Relaxed structures: amorphous Ca70Zr20Y10

A learned potential made each cell by melting and quenching, and DFT then relaxed it at 0 K.

A cell of the glass, with its volume free (70 Ca, 10 Y and 20 Zr atoms), relaxed in r2SCAN:
100
Lattice="15.6871 0 0 0 15.6871 0 0 0 15.6871" pbc="T T T"
Zr 8.709 5.678 0.407
Zr 10.763 7.795 0.388
Y 6.946 8.564 0.567
Ca 3.678 6.974 0.803
Zr 9.271 2.833 1.061
Zr 11.679 5.043 1.149
Ca 14.991 3.623 1.295
Ca 0.56 12.818 1.478
Ca 11.441 15.221 1.54
Ca 2.424 0.838 1.563
Ca 9.782 11.146 1.6
Ca 7.48 14.71 1.607
Ca 13.25 9.568 1.672
Ca 0.276 7.049 2.109
Ca 6.348 4.469 2.354
Zr 11.925 2.684 2.722
Ca 2.509 9.989 2.909
Ca 6.194 11.043 2.996
Ca 2.706 4.122 3.14
Zr 9.61 4.585 3.259
Ca 3.867 13.663 3.258
Ca 14.865 0.403 3.453
Ca 8.931 7.765 3.52
Ca 13.042 12.768 3.584
Ca 12.68 6.588 3.897
Y 9.243 1.482 4.003
Ca 5.663 1.27 4.229
Ca 5.192 7.419 4.339
Ca 9.244 13.294 4.828
Ca 14.905 9.738 4.966
Ca 15.122 3.7 5.353
Ca 11.209 9.958 5.427
Ca 0.961 12.995 5.535
Ca 2.305 0.937 5.611
Ca 1.507 7.05 5.613
Ca 12.037 0.389 5.77
Ca 11.282 3.995 5.97
Ca 7.352 4.284 5.992
Ca 7.468 9.999 6.452
Ca 5.446 13.494 6.59
Ca 3.684 4.478 6.746
Ca 3.491 10.087 6.658
Ca 13.054 12.65 7.267
Ca 8.291 0.184 7.359
Ca 9.685 7.041 7.515
Ca 14.042 6.782 7.702
Ca 15.186 15.682 7.829
Ca 4.805 1.422 8.399
Ca 5.791 7.11 8.38
Ca 0.195 10.275 8.405
Ca 9.222 12.363 8.717
Ca 13.19 3.026 8.837
Ca 9.254 3.098 8.936
Ca 1.12 3.295 9.11
Y 2.101 7.123 9.32
Ca 11.983 9.828 9.371
Ca 2.48 13.616 9.389
Ca 11.581 15.212 9.535
Ca 5.546 10.783 9.727
Y 6.333 14.391 10.211
Ca 11.601 6.145 10.654
Ca 4.068 4.382 10.946
Y 8.789 9.18 10.972
Ca 14.199 12.507 11.132
Ca 8.055 5.594 11.225
Ca 14.763 8.11 11.333
Ca 2.253 10.263 11.516
Ca 15.005 0.632 11.566
Ca 6.85 2.067 11.628
Ca 11.142 2.489 11.786
Zr 10.837 12.564 11.915
Zr 9.164 15.355 11.919
Ca 4.859 7.822 11.961
Zr 7.83 12.396 12.114
Ca 3.461 0.464 12.25
Ca 14.601 4.28 12.351
Zr 4.836 12.432 12.696
Zr 11.895 15.083 13.006
Y 11.851 8.955 13.224
Ca 1.747 6.742 13.353
Zr 6.592 9.92 13.369
Ca 1.269 13.29 13.453
Zr 6.671 14.754 13.452
Zr 8.893 3.404 13.899
Zr 10.969 5.681 13.934
Zr 8.728 7.673 13.852
Zr 9.38 10.555 13.868
Ca 5.9 5.285 14.242
Zr 9.559 13.592 14.381
Ca 2.267 3.365 14.57
Ca 0.138 9.8 14.736
Zr 9.562 0.672 14.78
Ca 12.824 12.321 14.828
Y 12.157 2.606 14.931
Y 13.804 6.649 14.909
Y 3.848 10.455 15.1
Zr 6.666 12.171 15.06
Ca 14.809 0.171 15.244
Y 4.107 14.012 15.399
Ca 6.002 1.822 15.5

A cell of the glass, with its volume free (70 Ca, 10 Y and 20 Zr atoms), relaxed in r2SCAN:
100
Lattice="15.6107 0 0 0 15.6107 0 0 0 15.6107" pbc="T T T"
Ca 7.383 3.315 0.083
Ca 9.275 13.002 0.114
Ca 3.083 9.402 0.183
Y 3.14 2.391 0.273
Ca 12.265 10.269 0.428
Ca 9.265 7.133 0.641
Y 15.35 3.188 0.889
Ca 15.125 12.744 1.031
Ca 13.395 6.639 1.159
Ca 5.267 5.87 1.413
Ca 1.642 5.998 1.727
Ca 6.321 9.857 1.683
Ca 9.295 0.651 1.922
Ca 5.916 13.581 2.017
Ca 0.172 9.324 2.756
Ca 2.32 15.367 2.769
Y 14.59 0.424 2.951
Ca 12.413 3.309 3.044
Ca 5.579 1.516 3.09
Ca 9.557 10.6 3.138
Ca 2.905 11.825 3.068
Ca 11.917 13.6 3.15
Ca 8.724 4.058 3.428
Y 1.386 2.969 4.144
Ca 11.142 7.108 4.107
Ca 7.407 7.559 4.077
Ca 3.317 8.159 4.504
Ca 13.098 10.221 4.6
Ca 14.886 5.876 4.725
Y 15.345 13.077 4.738
Ca 8.204 13.748 4.739
Ca 5.207 4.673 4.948
Zr 14.134 1.923 5.607
Ca 5.567 10.926 5.573
Ca 10.972 0.92 5.672
Y 4.143 14.359 5.815
Zr 0.954 0.522 6.222
Zr 1.836 11.005 6.358
Ca 7.285 1.442 6.483
Ca 11.358 12.59 6.606
Ca 12.262 4.452 6.813
Ca 8.881 5.456 6.788
Ca 8.918 9.859 6.779
Ca 3.647 2.164 7.057
Y 0.094 8.58 7.133
Zr 13.974 14.777 7.146
Ca 2.688 5.904 7.326
Ca 6.083 7.596 7.446
Zr 1.333 13.686 7.449
Ca 12.147 8.483 7.602
Y 0.163 3.537 7.677
Zr 14.518 11.724 7.668
Zr 3.298 9.136 8.143
Ca 7.089 13.477 8.286
Zr 3.857 12.171 8.38
Zr 13.292 1.789 8.581
Ca 6.205 4.142 8.988
Zr 3.476 15.159 9.087
Ca 9.703 2.669 9.179
Ca 10.65 14.892 9.228
Zr 1.295 10.76 9.284
Zr 0.402 0.47 9.478
Ca 13.737 5.989 9.664
Ca 10.733 11.159 9.945
Ca 9.376 7.318 9.964
Zr 14.101 13.621 9.998
Ca 6.63 10.218 10.229
Ca 2.54 3.457 10.416
Ca 6.506 0.819 10.512
Zr 1.549 13.464 10.475
Ca 1.221 7.29 10.56
Ca 4.865 6.829 10.742
Ca 14.019 9.916 10.801
Zr 14.869 2.795 11.02
Zr 12.863 0.607 11.227
Y 4.698 13.287 11.41
Ca 11.813 3.813 11.523
Ca 8.426 13.367 11.947
Ca 3.217 10.011 11.955
Y 2.751 0.327 12.349
Ca 8.393 4.959 12.486
Zr 15.157 15.306 12.533
Ca 5.094 3.378 12.884
Ca 12.247 13.039 12.91
Ca 11.838 7.395 13.039
Ca 9.751 1.067 13.111
Ca 0.356 12.121 13.131
Ca 14.762 5.316 13.444
Ca 9.266 9.902 13.374
Zr 1.019 2.639 13.564
Zr 13.855 2.148 13.76
Ca 2.747 5.893 13.9
Ca 6.201 7.702 13.94
Ca 5.998 11.547 14.184
Ca 15.435 8.75 14.332
Ca 6.143 15.556 14.434
Ca 2.996 13.489 15.032
Zr 0.487 0.343 15.321
Ca 11.189 3.858 15.277
Ca 12.568 15.511 15.544

A cell of the glass, with its volume free (70 Ca, 10 Y and 20 Zr atoms), relaxed in r2SCAN:
100
Lattice="15.6338 0 0 0 15.6338 0 0 0 15.6338" pbc="T T T"
Ca 14.872 0.898 0.058
Ca 9.037 0.523 0.304
Ca 4.563 6.502 0.292
Ca 2.409 10.078 0.588
Ca 12.306 14.098 1.127
Ca 7.894 4.116 1.192
Ca 0.411 13.226 1.244
Ca 13.305 7.134 1.461
Ca 8.259 7.868 1.696
Ca 11.909 2.884 1.944
Ca 0.405 3.931 1.998
Ca 11.204 10.35 1.991
Ca 8.219 12.526 2.219
Ca 4.217 3.338 2.26
Ca 4.032 13.011 2.25
Ca 6.187 0.28 2.78
Ca 14.95 10.174 3.067
Ca 2.031 0.635 3.213
Ca 2.098 7.166 3.153
Ca 5.291 9.761 3.155
Ca 10.472 5.906 3.812
Y 14.099 0.696 4.018
Ca 5.731 6.133 4.04
Ca 10.005 15.354 4.034
Zr 0.267 13.578 4.598
Y 12.354 12.607 4.694
Ca 14.083 4.976 4.83
Ca 7.849 3.149 4.86
Ca 8.648 10.011 4.934
Y 2.273 11.045 4.924
Y 6.306 13.079 5.429
Ca 12.319 8.96 5.523
Zr 3.251 14.108 5.483
Ca 2.111 3.897 5.59
Ca 11.376 2.549 6.058
Y 4.976 1.059 6.196
Ca 0.534 8.038 6.226
Ca 8.302 6.81 6.548
Zr 1.123 0.372 6.561
Zr 9.379 12.802 6.561
Zr 14.11 14.434 6.584
Zr 14.77 11.308 6.702
Ca 5.027 8.879 6.76
Y 8.472 0.306 7.189
Zr 11.392 14.726 7.258
Zr 1.311 13.006 7.353
Ca 5.25 4.59 7.527
Ca 11.807 6.094 7.721
Zr 4.181 11.991 7.812
Zr 12.183 11.885 7.852
Ca 14.183 1.839 8.123
Ca 15.299 5.246 8.39
Ca 9.859 9.591 8.413
Zr 7.027 11.411 8.372
Zr 6.257 14.308 8.366
Zr 3.352 15.043 8.437
Ca 8.903 3.95 8.66
Zr 1.584 10.249 8.798
Ca 2.874 7.087 9.132
Y 14.075 8.861 9.081
Y 2.273 2.578 9.176
Zr 13.647 14.271 9.404
Y 9.567 13.319 9.624
Zr 0.863 15.288 9.631
Ca 6.117 1.703 9.715
Zr 14.948 11.827 9.827
Ca 6.645 7.401 9.866
Ca 10.965 1.119 10.004
Zr 4.607 10.254 10.212
Zr 2.447 12.589 10.251
Zr 5.518 12.947 10.646
Ca 12.53 4.357 10.994
Ca 10.135 7.072 11.052
Ca 11.931 10.871 11.329
Ca 4.662 4.634 11.64
Ca 0.829 5.653 11.69
Ca 7.763 10.56 11.746
Ca 3.594 0.151 11.803
Ca 15.108 1.723 11.852
Ca 0.788 9.746 12.029
Ca 8.028 15.349 12.035
Ca 8.623 3.554 12.327
Ca 12.368 14.221 12.585
Ca 13.403 7.621 12.745
Y 3.941 8.215 12.667
Ca 0.256 13.711 12.842
Ca 3.529 11.957 13.339
Ca 7.29 6.791 13.618
Ca 11.557 1.81 13.803
Ca 2.243 3.458 14.349
Ca 9.669 12.633 14.341
Ca 5.846 2.178 14.425
Ca 10.278 9.066 14.352
Ca 14.145 4.359 14.486
Ca 10.688 5.467 14.832
Ca 13.855 10.851 14.796
Ca 6.147 13.946 14.804
Ca 0.889 7.132 15.057
Ca 6.301 10.187 15.161
Ca 2.899 15.599 15.371

A cell of the glass, with its volume free (70 Ca, 10 Y and 20 Zr atoms), relaxed in r2SCAN:
100
Lattice="15.6073 0 0 0 15.6073 0 0 0 15.6073" pbc="T T T"
Ca 2.302 5.308 0.228
Zr 11.257 12.811 0.244
Ca 3.793 1.932 0.368
Zr 7.13 0.024 0.667
Ca 0.185 8.36 0.794
Ca 15.567 2.719 1.096
Ca 2.774 12 1.134
Zr 6.231 12.615 1.065
Ca 12.656 10 1.245
Zr 9.023 11.176 1.395
Zr 4.6 14.716 1.972
Y 11.869 2.229 2.094
Zr 9.596 14.207 2.106
Y 12.901 14.764 2.114
Zr 8.892 1.488 2.532
Ca 5.205 5.643 2.53
Ca 6.143 9.362 2.471
Ca 9.159 4.992 2.593
Ca 13.168 5.667 2.574
Ca 1.155 15.122 2.711
Y 5.974 1.94 3.348
Ca 14.925 11.851 3.257
Zr 11.29 12.236 3.295
Ca 10.397 8.626 3.436
Ca 2.67 2.702 3.836
Ca 2.476 9.32 3.817
Zr 4.976 12.223 3.804
Zr 7.068 14.459 3.832
Ca 1.095 5.855 3.929
Ca 14.584 2.35 4.493
Ca 8.202 11.43 4.723
Ca 14.069 8.732 4.799
Zr 4.187 15.284 4.815
Y 10.246 15.359 5.051
Ca 7.552 7.419 5.299
Ca 11.144 3.291 5.35
Y 2.233 12.799 5.549
Ca 13.868 14.487 5.629
Ca 7.654 3.625 5.919
Ca 4.381 5.462 6.239
Zr 6.63 0.424 6.42
Ca 11.464 11.305 6.418
Zr 1.521 0.524 6.47
Zr 5.587 13.108 6.45
Ca 4.81 9.767 6.583
Ca 13.857 5.552 6.699
Zr 4.107 1.973 6.782
Y 1.227 3.589 7.253
Ca 14.853 11.383 7.318
Ca 10.891 7.771 7.353
Ca 1.573 7.635 7.452
Ca 8.675 13.486 7.714
Zr 3.588 14.578 7.886
Ca 13.701 1.775 8.039
Ca 8.034 9.972 8.377
Zr 0.631 14.541 8.598
Ca 9.428 1.236 8.774
Ca 10.626 4.553 8.835
Ca 7.103 6.3 8.79
Y 6.062 2.876 9.024
Ca 2.218 11.243 9.046
Ca 12.244 14.166 9.023
Zr 2.587 1.345 9.328
Ca 14.335 8.383 9.503
Ca 6.123 15.246 9.823
Ca 3.224 4.839 9.896
Ca 5.418 11.947 10.118
Ca 11.449 10.525 10.199
Ca 14.797 4.642 10.281
Ca 4.514 8.459 10.574
Ca 14.91 12.371 11.126
Y 2.667 14.393 11.16
Ca 15.071 0.519 11.31
Ca 8.677 12.731 11.397
Ca 11.621 6.64 11.628
Ca 11.818 2.275 11.703
Ca 8.274 8.201 11.671
Ca 8.291 4.288 11.821
Ca 4.823 1.882 12.395
Ca 1.336 7.258 12.423
Ca 11.79 14.059 12.748
Ca 8.37 0.648 12.778
Ca 1.46 3.062 12.881
Ca 2.405 11.143 13.019
Ca 5.02 5.658 13.132
Ca 13.842 9.305 13.232
Ca 10.295 10.346 13.845
Ca 6.43 10.66 13.832
Y 5.137 14.096 13.992
Ca 14.126 5.055 14.196
Ca 1.504 15.165 14.534
Y 13.433 0.913 14.757
Ca 10.57 3.602 14.852
Zr 8.467 13.335 14.924
Ca 14.648 12.628 15.089
Ca 11.235 7.117 15.375
Ca 7.704 7.316 15.421
Ca 3.869 8.55 15.365
Zr 10.368 0.268 15.511
Ca 7.067 3.339 15.547

A cell of the glass, with its volume free (70 Ca, 10 Y and 20 Zr atoms), relaxed in r2SCAN:
100
Lattice="15.6508 0 0 0 15.6508 0 0 0 15.6508" pbc="T T T"
Ca 14.737 3.627 0.288
Ca 9.12 6.486 0.495
Y 3.241 4.203 0.589
Zr 5.927 6.152 0.604
Ca 7.993 13.304 0.57
Ca 9.03 1.461 0.843
Y 5.68 9.595 0.919
Ca 1.268 0.871 1.088
Ca 12.159 11.611 1.157
Ca 0.049 12.916 1.351
Ca 12.716 0.073 1.648
Y 0.506 6.679 1.643
Zr 6.025 3.217 1.84
Ca 12.296 7.97 1.821
Ca 3.993 13.338 1.823
Y 2.213 9.828 2.015
Ca 11.508 4.149 2.098
Zr 3.855 7.179 2.249
Ca 8.897 9.821 2.66
Zr 6.742 0.172 2.895
Zr 4.037 1.696 3.04
Zr 8.343 4.358 3.179
Zr 6.719 7.109 3.449
Ca 1.23 3.8 3.608
Ca 10.105 13.657 3.67
Ca 14.937 9.809 3.814
Ca 6.749 12.423 4.039
Zr 4.559 4.757 4.14
Zr 9.676 6.748 4.185
Y 9.652 1.4 4.254
Y 4.655 9.673 4.316
Ca 1.076 0.043 4.526
Ca 13.409 2.105 4.585
Ca 13.539 6.018 4.599
Y 1.983 7.231 4.844
Zr 6.495 2.392 4.912
Zr 4.689 15.263 4.946
Ca 13.651 13.478 4.986
Ca 11.587 10.086 5.113
Ca 2.055 12.121 5.06
Zr 10.296 4.238 5.55
Zr 7.606 15.278 5.799
Zr 3.335 2.398 5.965
Zr 7.459 5.316 5.955
Zr 5.115 7.205 5.978
Ca 7.905 8.97 6.382
Ca 0.204 4.282 7.022
Zr 3.442 5.346 7.037
Y 11.137 7.173 7.02
Ca 11.06 0.033 7.134
Zr 8.365 2.4 7.289
Ca 14.906 8.278 7.346
Ca 5.397 12.743 7.35
Ca 9.392 12.247 7.351
Zr 5.595 0.813 7.51
Zr 5.526 3.584 7.656
Ca 14.781 0.65 7.783
Ca 3.038 9.3 7.766
Ca 2.577 14.901 7.785
Ca 12.353 3.633 7.894
Ca 15.443 12.292 8.226
Y 9.215 5.044 8.69
Ca 12.286 10.504 8.993
Ca 5.928 6.581 9.305
Ca 2.705 2.686 9.406
Ca 7.962 14.945 9.401
Ca 1.56 6.203 9.734
Ca 6.408 10.465 9.909
Ca 9.44 8.475 10.191
Ca 12.871 6.559 10.293
Ca 12.492 14.262 10.433
Ca 10.576 1.894 10.534
Ca 6.936 2.871 10.64
Ca 2.841 12.216 10.626
Ca 0.605 15.26 10.904
Ca 15.596 9.38 11.114
Ca 14.364 3.098 11.175
Ca 4.641 15.582 11.199
Ca 9.402 12.202 11.423
Ca 3.603 8.7 11.51
Ca 9.557 5.353 12.283
Ca 4.319 4.935 12.395
Ca 12.122 9.757 12.774
Ca 14.724 12.442 13.037
Ca 8.151 0.203 13.093
Ca 0.455 5.968 13.228
Ca 6.772 7.696 13.177
Ca 1.898 2.338 13.255
Ca 5.869 12.263 13.299
Ca 14.359 0.333 13.96
Ca 2.32 14.316 13.987
Ca 11.403 2.616 14.085
Ca 11.196 14.004 14.14
Ca 12.63 6.265 14.236
Ca 2.54 10.91 14.303
Y 7.098 3.833 14.524
Ca 9.1 10.103 14.612
Ca 3.154 7.508 14.83
Ca 15.031 9.304 15.17
Ca 5.111 0.781 15.32

A cell of the glass, with its volume free (70 Ca, 10 Y and 20 Zr atoms), relaxed in r2SCAN:
100
Lattice="15.6645 0 0 0 15.6645 0 0 0 15.6645" pbc="T T T"
Ca 4.612 2.266 0.288
Ca 2.046 5.258 0.323
Ca 6.473 14.845 0.293
Ca 9.332 11.793 0.363
Ca 14.33 7.04 0.706
Ca 0.86 10.016 0.951
Ca 4.327 8.578 1.575
Y 12.403 13.119 1.581
Ca 2.804 13.609 1.581
Ca 1.347 1.403 1.811
Ca 8.396 3.12 1.916
Ca 6.024 11.716 2.234
Ca 11.872 9.415 2.332
Ca 8.075 8.002 2.412
Zr 15.225 14.213 2.713
Ca 12.65 1.217 2.899
Ca 4.84 4.966 3.115
Ca 11.425 5.4 3.103
Ca 14.905 4.249 3.348
Ca 9.114 15.078 3.286
Zr 14.658 11.48 3.571
Ca 5.373 0.907 3.728
Ca 1.784 7.195 3.697
Ca 9.443 11.598 4.135
Ca 2.413 10.934 4.251
Zr 12.795 13.843 4.526
Zr 15.303 0.42 4.782
Y 14.226 8.212 4.832
Y 2.36 14.472 4.99
Ca 2.241 2.692 5.191
Ca 8.103 4.961 5.165
Ca 5.993 9.122 5.312
Ca 10.258 8.098 5.546
Zr 12.667 11.001 5.516
Ca 5.987 13.185 5.643
Ca 10.891 2.202 5.668
Zr 15.244 13.276 6.069
Y 14.181 2.726 6.699
Zr 15.506 10.379 6.722
Ca 7.538 1.356 6.83
Ca 4.681 4.879 6.811
Ca 0.558 5.716 6.755
Ca 12.429 5.695 6.916
Ca 10.206 14.286 7.014
Ca 2.766 8.513 7.193
Zr 13.435 15.343 7.217
Zr 0.74 0.595 7.425
Ca 9.38 10.651 7.705
Y 2.686 12.226 7.679
Zr 12.797 9.354 7.773
Ca 4.148 0.286 7.893
Ca 7.352 7.165 8.205
Zr 13.032 12.352 8.281
Ca 9.498 4.122 8.6
Zr 11.843 1.704 8.997
Ca 7.142 13.695 9.086
Ca 1.783 3.572 9.244
Zr 0.227 13.915 9.153
Y 15.122 7.872 9.27
Zr 15.61 11.066 9.644
Ca 10.796 7.566 9.76
Zr 14.593 0.849 9.878
Ca 6.128 3.205 9.934
Zr 12.084 14.741 9.869
Ca 13.783 4.309 10.12
Ca 4.045 6.497 10.075
Ca 2.822 9.853 10.59
Ca 6.533 10.054 10.558
Ca 10.36 12.096 10.574
Zr 13.059 10.024 10.729
Ca 4.054 13.215 10.755
Y 2.044 0.503 10.859
Ca 9.111 0.603 10.896
Zr 13.942 12.823 11.302
Ca 10.516 4.245 12.01
Ca 7.399 6.424 11.964
Ca 0.908 6.198 12.114
Zr 1.143 12.907 12.063
Y 12.417 1.247 12.246
Ca 5.46 0.334 12.367
Zr 15.211 15.239 12.506
Ca 13.028 7.002 12.729
Ca 9.897 9.446 12.716
Ca 3.828 3.804 12.782
Ca 0.148 9.725 12.871
Ca 7.592 12.956 12.912
Ca 0.144 2.78 13.241
Ca 11.67 13.55 13.529
Ca 3.727 7.893 13.604
Ca 7.716 2.855 13.787
Ca 3.782 11.781 14.199
Y 2.253 15.325 14.166
Ca 6.861 9.479 14.627
Ca 12.828 10.338 14.577
Y 15.351 12.996 15.038
Ca 10.037 6.646 15.209
Ca 12.497 3.751 15.331
Ca 10.113 0.47 15.367
Ca 6.182 5.761 15.475
Ca 14.096 0.405 15.56
